Relaxed structures from a DFT study of CH3C(N)NH adsorbed on Co(0001)

They can include metastable forms and reference structures, such as a clean host or a free molecule. Learned potentials proposed many of the starting structures, and made any amorphous part.

A slab (C2Co64H4N2, net moment 104 μB), relaxed in rev-vdW-DF2 with the first 32 atoms held:
72
Lattice="9.913 0 0 -4.9565 8.5849 0 0 0 22.5" pbc="T T F"
Co 0 1.431 6
Co 2.478 1.431 6
Co 4.957 1.431 6
Co 7.435 1.431 6
Co -1.239 3.577 6
Co 1.239 3.577 6
Co 3.717 3.577 6
Co 6.196 3.577 6
Co -2.478 5.723 6
Co 0 5.723 6
Co 2.478 5.723 6
Co 4.957 5.723 6
Co -3.717 7.87 6
Co -1.239 7.87 6
Co 1.239 7.87 6
Co 3.717 7.87 6
Co 1.239 0.715 8.001
Co 3.717 0.715 8.001
Co 6.196 0.715 8.001
Co 8.674 0.715 8.001
Co 0 2.862 8.001
Co 2.478 2.862 8.001
Co 4.957 2.862 8.001
Co 7.435 2.862 8.001
Co -1.239 5.008 8.001
Co 1.239 5.008 8.001
Co 3.717 5.008 8.001
Co 6.196 5.008 8.001
Co -2.478 7.154 8.001
Co 0 7.154 8.001
Co 2.478 7.154 8.001
Co 4.957 7.154 8.001
Co 0.009 1.422 10.03
Co 2.484 1.434 10.038
Co 4.962 1.418 10.026
Co 7.446 1.426 10.033
Co -1.229 3.576 10.025
Co 6.205 3.576 10.027
Co -2.471 5.723 10.031
Co 0.008 5.72 10.03
Co 4.97 5.728 10.008
Co -3.71 7.872 10.034
Co -1.234 7.868 10.036
Co 3.717 7.855 10.044
Co 1.256 3.574 10.07
Co 3.72 3.564 10.051
Co 2.491 5.73 10.079
Co 1.262 7.858 10.052
Co 1.239 0.72 11.976
Co 3.722 0.718 11.974
Co 6.202 0.729 11.964
Co 8.674 0.706 11.973
Co -0.029 2.837 11.969
Co 5.004 2.833 11.967
Co 7.448 2.858 11.971
Co -1.264 4.998 11.96
Co 1.174 5.004 12.034
Co 3.791 4.983 11.995
Co 6.204 5.003 11.963
Co 4.961 7.143 11.962
Co -2.485 7.155 11.976
Co -0.032 7.175 11.961
Co 2.488 2.833 12.103
Co 2.488 7.185 12.111
N 2.639 4.295 13.302
N 1.776 6.406 13.763
C 1.847 5.071 14.073
H 1.161 6.924 14.401
H 1.047 3.434 15.195
C 1.149 4.522 15.283
H 0.154 4.971 15.406
H 1.746 4.745 16.183

A slab (C2Co64H4N2, net moment 104.4 μB), relaxed in rev-vdW-DF2 with the first 32 atoms held:
72
Lattice="9.913 0 0 -4.9565 8.5849 0 0 0 22.5" pbc="T T F"
Co 0 1.431 6
Co 2.478 1.431 6
Co 4.957 1.431 6
Co 7.435 1.431 6
Co -1.239 3.577 6
Co 1.239 3.577 6
Co 3.717 3.577 6
Co 6.196 3.577 6
Co -2.478 5.723 6
Co 0 5.723 6
Co 2.478 5.723 6
Co 4.957 5.723 6
Co -3.717 7.87 6
Co -1.239 7.87 6
Co 1.239 7.87 6
Co 3.717 7.87 6
Co 1.239 0.715 8.001
Co 3.717 0.715 8.001
Co 6.196 0.715 8.001
Co 8.674 0.715 8.001
Co 0 2.862 8.001
Co 2.478 2.862 8.001
Co 4.957 2.862 8.001
Co 7.435 2.862 8.001
Co -1.239 5.008 8.001
Co 1.239 5.008 8.001
Co 3.717 5.008 8.001
Co 6.196 5.008 8.001
Co -2.478 7.154 8.001
Co 0 7.154 8.001
Co 2.478 7.154 8.001
Co 4.957 7.154 8.001
Co 2.487 1.432 10.033
Co 4.96 1.433 10.031
Co 7.448 1.422 10.049
Co -1.236 3.571 10.035
Co 1.243 3.569 10.032
Co 3.725 3.586 10.044
Co 6.202 3.57 10.036
Co -2.478 5.722 10.029
Co 0.005 5.72 10.032
Co -3.71 7.874 10.022
Co -1.233 7.868 10.031
Co 1.25 7.865 10.04
Co -0.005 1.417 10.052
Co 2.497 5.715 10.068
Co 4.947 5.712 10.06
Co 3.718 7.868 10.054
Co 1.284 0.735 11.97
Co 3.728 0.715 11.976
Co 6.167 0.735 11.965
Co 0 2.861 11.973
Co 2.478 2.851 11.967
Co 4.964 2.866 11.978
Co 7.441 2.857 11.979
Co -1.241 5.003 11.973
Co 1.202 4.987 11.965
Co 6.213 5.002 11.973
Co -2.466 7.149 11.967
Co 2.408 7.141 12.043
Co 5.046 7.142 11.992
Co -0.026 7.155 11.964
Co 8.675 0.759 12.087
Co 3.74 4.977 12.103
N 3.887 7.881 13.272
N 2.992 5.789 13.74
C 3.087 7.125 14.055
H 2.357 5.284 14.37
H 7.267 0.19 15.173
C 2.407 7.686 15.269
H 1.411 7.244 15.408
H 3.014 7.467 16.163

A slab (C2Co64H4N2, net moment 104.3 μB), relaxed in rev-vdW-DF2 with the first 32 atoms held:
72
Lattice="9.913 0 0 -4.9565 8.5849 0 0 0 22.5" pbc="T T F"
Co 0 1.431 6
Co 2.478 1.431 6
Co 4.957 1.431 6
Co 7.435 1.431 6
Co -1.239 3.577 6
Co 1.239 3.577 6
Co 3.717 3.577 6
Co 6.196 3.577 6
Co -2.478 5.723 6
Co 0 5.723 6
Co 2.478 5.723 6
Co 4.957 5.723 6
Co -3.717 7.87 6
Co -1.239 7.87 6
Co 1.239 7.87 6
Co 3.717 7.87 6
Co 1.239 0.715 8.001
Co 3.717 0.715 8.001
Co 6.196 0.715 8.001
Co 8.674 0.715 8.001
Co 0 2.862 8.001
Co 2.478 2.862 8.001
Co 4.957 2.862 8.001
Co 7.435 2.862 8.001
Co -1.239 5.008 8.001
Co 1.239 5.008 8.001
Co 3.717 5.008 8.001
Co 6.196 5.008 8.001
Co -2.478 7.154 8.001
Co 0 7.154 8.001
Co 2.478 7.154 8.001
Co 4.957 7.154 8.001
Co 4.956 1.427 10.033
Co 1.252 3.568 10.02
Co 3.728 3.573 10.033
Co 6.212 3.567 10.047
Co -2.474 5.719 10.036
Co 0.004 5.711 10.028
Co 2.485 5.717 10.029
Co 4.965 5.713 10.028
Co -3.711 7.874 10.048
Co -1.236 7.862 10.036
Co 1.244 7.863 10.031
Co 3.726 7.872 10.041
Co 0.006 1.419 10.052
Co 2.473 1.42 10.053
Co 7.441 1.439 10.067
Co -1.248 3.56 10.06
Co 3.72 0.704 11.974
Co 6.161 0.687 11.963
Co 8.627 0.657 12.045
Co 0.04 2.932 11.987
Co 2.522 2.88 11.97
Co 4.949 2.858 11.968
Co -1.232 5.014 11.973
Co 1.246 5.011 11.964
Co 3.726 5.009 11.975
Co 6.206 5.005 11.976
Co 0.002 7.144 11.975
Co 2.472 7.123 11.963
Co 4.965 7.113 11.964
Co -2.473 7.152 11.979
Co 1.285 0.683 12.09
Co 7.422 2.889 12.104
N 0.098 1.562 13.269
N 7.759 1.852 13.747
C 8.96 1.263 14.061
H 7.004 1.562 14.38
H 5.007 8.307 15.153
C 9.111 0.401 15.28
H 3.246 8.397 15.469
H 9.304 1.04 16.157

A slab (C2Co64H4N2, net moment 104 μB), relaxed in rev-vdW-DF2 with the first 32 atoms held:
72
Lattice="9.913 0 0 -4.9565 8.5849 0 0 0 22.5" pbc="T T F"
Co 0 1.431 6
Co 2.478 1.431 6
Co 4.957 1.431 6
Co 7.435 1.431 6
Co -1.239 3.577 6
Co 1.239 3.577 6
Co 3.717 3.577 6
Co 6.196 3.577 6
Co -2.478 5.723 6
Co 0 5.723 6
Co 2.478 5.723 6
Co 4.957 5.723 6
Co -3.717 7.87 6
Co -1.239 7.87 6
Co 1.239 7.87 6
Co 3.717 7.87 6
Co 1.239 0.715 8.001
Co 3.717 0.715 8.001
Co 6.196 0.715 8.001
Co 8.674 0.715 8.001
Co 0 2.862 8.001
Co 2.478 2.862 8.001
Co 4.957 2.862 8.001
Co 7.435 2.862 8.001
Co -1.239 5.008 8.001
Co 1.239 5.008 8.001
Co 3.717 5.008 8.001
Co 6.196 5.008 8.001
Co -2.478 7.154 8.001
Co 0 7.154 8.001
Co 2.478 7.154 8.001
Co 4.957 7.154 8.001
Co 2.492 1.435 10.008
Co 4.963 1.431 10.031
Co 7.443 1.428 10.03
Co 1.238 3.563 10.044
Co 3.725 3.579 10.034
Co 6.201 3.576 10.036
Co -2.473 5.711 10.026
Co 0.011 5.718 10.032
Co 2.487 5.714 10.03
Co 4.962 5.726 10.038
Co -1.23 7.868 10.027
Co 1.25 7.869 10.025
Co 0.012 1.437 10.079
Co -1.216 3.565 10.053
Co -3.715 7.857 10.051
Co 3.734 7.866 10.07
Co 1.312 0.69 11.996
Co 3.725 0.71 11.963
Co 6.171 0.706 11.96
Co 8.609 0.712 12.034
Co 2.483 2.851 11.962
Co 4.95 2.863 11.976
Co 7.403 2.882 11.962
Co -1.233 5.022 11.964
Co 1.239 4.999 11.973
Co 3.718 5.013 11.976
Co 6.2 5.011 11.974
Co -2.431 7.125 11.967
Co 2.449 7.13 11.969
Co 0.013 7.15 11.971
Co 0.01 2.893 12.112
Co 4.966 7.126 12.103
N 0.159 0.003 13.301
N -0.704 2.114 13.763
C 9.279 0.779 14.072
H -1.321 2.632 14.4
H 3.52 7.724 15.188
C 8.58 0.227 15.28
H 7.585 0.677 15.405
H 9.178 0.445 16.181
